Relaxed structures: Pb(111) on Nb2O5(111) (B-type pentoxide structure)

The metal film is strained to fit the substrate, and the learned potential PET-MAD placed it. DFT then relaxed the substrate's upper half and the film's two nearest planes, with the rest of the film rigid.

The strained film alone (40 Pb atoms), relaxed in r2SCAN+rVV10:
40
Lattice="6.8354 0 0 -0.7719 14.7427 0 0 0 32.1061" pbc="T T F"
Pb 5.57 1.926 17.539
Pb 5.962 7.851 17.539
Pb 2.185 1.971 17.554
Pb 0.663 4.913 17.553
Pb 4.102 4.905 17.568
Pb 2.556 7.846 17.573
Pb 1.026 10.786 17.555
Pb 4.452 10.807 17.556
Pb 2.955 13.746 17.597
Pb -0.438 13.751 17.556
Pb 0.553 0.976 20.375
Pb 3.994 1.002 20.381
Pb 2.426 3.932 20.355
Pb 5.86 3.922 20.361
Pb 0.895 6.88 20.373
Pb 4.339 6.875 20.387
Pb 2.802 9.827 20.375
Pb 6.221 9.824 20.374
Pb 1.295 12.777 20.383
Pb 4.715 12.774 20.369
Pb 2.337 0.084 23.397
Pb 5.755 0.084 23.397
Pb 0.816 3.032 23.397
Pb 4.233 3.032 23.397
Pb 2.712 5.981 23.397
Pb 6.129 5.981 23.397
Pb 1.19 8.929 23.397
Pb 4.608 8.929 23.397
Pb -0.331 11.878 23.397
Pb 3.087 11.878 23.397
Pb 2.462 2.049 26.258
Pb 5.88 2.049 26.258
Pb 0.941 4.998 26.258
Pb 4.358 4.998 26.258
Pb 2.837 7.946 26.258
Pb 6.254 7.946 26.258
Pb 1.315 10.895 26.258
Pb 4.733 10.895 26.258
Pb -0.206 13.844 26.258
Pb 3.212 13.844 26.258

The substrate's slab alone (24 Nb and 60 O atoms), relaxed in r2SCAN+rVV10:
84
Lattice="6.8354 0 0 -0.7719 14.7427 0 0 0 32.1061" pbc="T T F"
O 2.577 1.034 5.5
O 2.191 8.405 5.5
O -0.003 7.089 5.931
O -0.389 14.46 5.931
O 2.406 4.895 5.97
O 2.02 12.266 5.97
O 0.567 2.934 6.226
O 0.181 10.305 6.226
Nb 2.459 2.632 6.435
O 4.447 2.813 6.386
Nb 2.073 10.003 6.435
O 4.061 10.184 6.386
Nb 2.106 6.618 6.453
Nb 1.72 13.99 6.453
O 3.912 7.046 7.075
O 3.526 14.417 7.075
O 5.759 5.018 7.196
O 5.373 12.39 7.196
Nb 5.933 3.211 7.415
Nb 5.808 6.946 7.417
Nb 5.547 10.582 7.415
Nb 5.422 14.318 7.417
O 1.11 6.429 7.998
O 0.724 13.801 7.998
O 2.33 2.026 8.12
O 1.944 9.398 8.12
O 6.578 1.318 8.31
O 6.192 8.69 8.31
O 0.539 3.811 9.027
O 0.153 11.182 9.027
O 4.784 3.158 9.089
O 4.398 10.53 9.089
O 5.743 6.174 9.511
O 5.357 13.545 9.511
Nb 0.945 5.501 9.843
O 2.858 5.498 9.834
Nb 0.559 12.872 9.843
O 2.472 12.87 9.834
Nb 1.108 1.869 9.9
Nb 0.722 9.241 9.9
O 1.449 0.139 10.266
O 1.063 7.511 10.266
O 4.326 0.739 10.394
O 3.94 8.11 10.394
O 2.508 2.763 10.799
Nb 4.433 2.79 10.805
Nb 4.301 6.391 10.778
O 2.122 10.134 10.799
Nb 4.047 10.161 10.805
Nb 3.915 13.762 10.778
O 6.468 2.093 11.146
O 6.082 9.465 11.146
O 4.844 4.451 11.64
O 0.597 5.1 11.578
O 4.458 11.823 11.64
O 0.211 12.471 11.578
O 5.647 6.942 12.351
O 5.261 14.313 12.351
O 3.058 6.23 12.551
O 2.672 13.601 12.551
O 4.264 1.844 12.651
O 3.878 9.215 12.651
Nb 6.413 1.336 13.232
Nb 6.027 8.707 13.232
Nb 6.306 5.068 13.257
Nb 5.92 12.44 13.257
O 6.466 3.256 13.471
O 6.08 10.627 13.471
O 1.468 1.226 13.579
O 1.082 8.597 13.579
Nb 3.279 1.651 14.197
Nb 2.94 5.636 14.238
Nb 2.893 9.023 14.197
Nb 2.554 13.007 14.238
O 0.944 5.466 14.293
O 0.558 12.837 14.293
O 4.829 5.341 14.443
O 4.443 12.713 14.443
O 5.387 1.184 14.714
O 2.982 3.377 14.685
O 5.001 8.555 14.714
O 2.596 10.749 14.685
O 2.814 7.244 15.16
O 2.428 14.616 15.16

The strained film alone (40 Pb atoms), relaxed in r2SCAN+rVV10:
40
Lattice="6.8354 0 0 -0.7719 14.7427 0 0 0 32.1061" pbc="T T F"
Pb 2.101 1.977 17.2
Pb 5.519 1.977 17.2
Pb 0.58 4.926 17.2
Pb 3.997 4.926 17.2
Pb 2.476 7.874 17.2
Pb 5.894 7.874 17.2
Pb 0.954 10.823 17.2
Pb 4.372 10.823 17.2
Pb -0.567 13.771 17.2
Pb 2.851 13.771 17.2
Pb 0.438 0.997 20.014
Pb 3.856 0.997 20.014
Pb 2.334 3.946 20.014
Pb 5.752 3.946 20.014
Pb 0.813 6.894 20.014
Pb 4.23 6.894 20.014
Pb 2.709 9.843 20.014
Pb 6.127 9.843 20.014
Pb 1.188 12.791 20.014
Pb 4.605 12.791 20.014
Pb 2.157 0.04 23.069
Pb 5.574 0.04 23.069
Pb 0.635 2.989 23.069
Pb 4.053 2.989 23.069
Pb 2.532 5.938 23.069
Pb 5.949 5.938 23.069
Pb 1.01 8.886 23.069
Pb 4.428 8.886 23.069
Pb -0.511 11.835 23.069
Pb 2.906 11.835 23.069
Pb 2.282 2.006 25.929
Pb 5.699 2.006 25.929
Pb 0.76 4.955 25.929
Pb 4.178 4.955 25.929
Pb 2.657 7.903 25.929
Pb 6.074 7.903 25.929
Pb 1.135 10.852 25.929
Pb 4.553 10.852 25.929
Pb -0.386 13.8 25.929
Pb 3.031 13.8 25.929
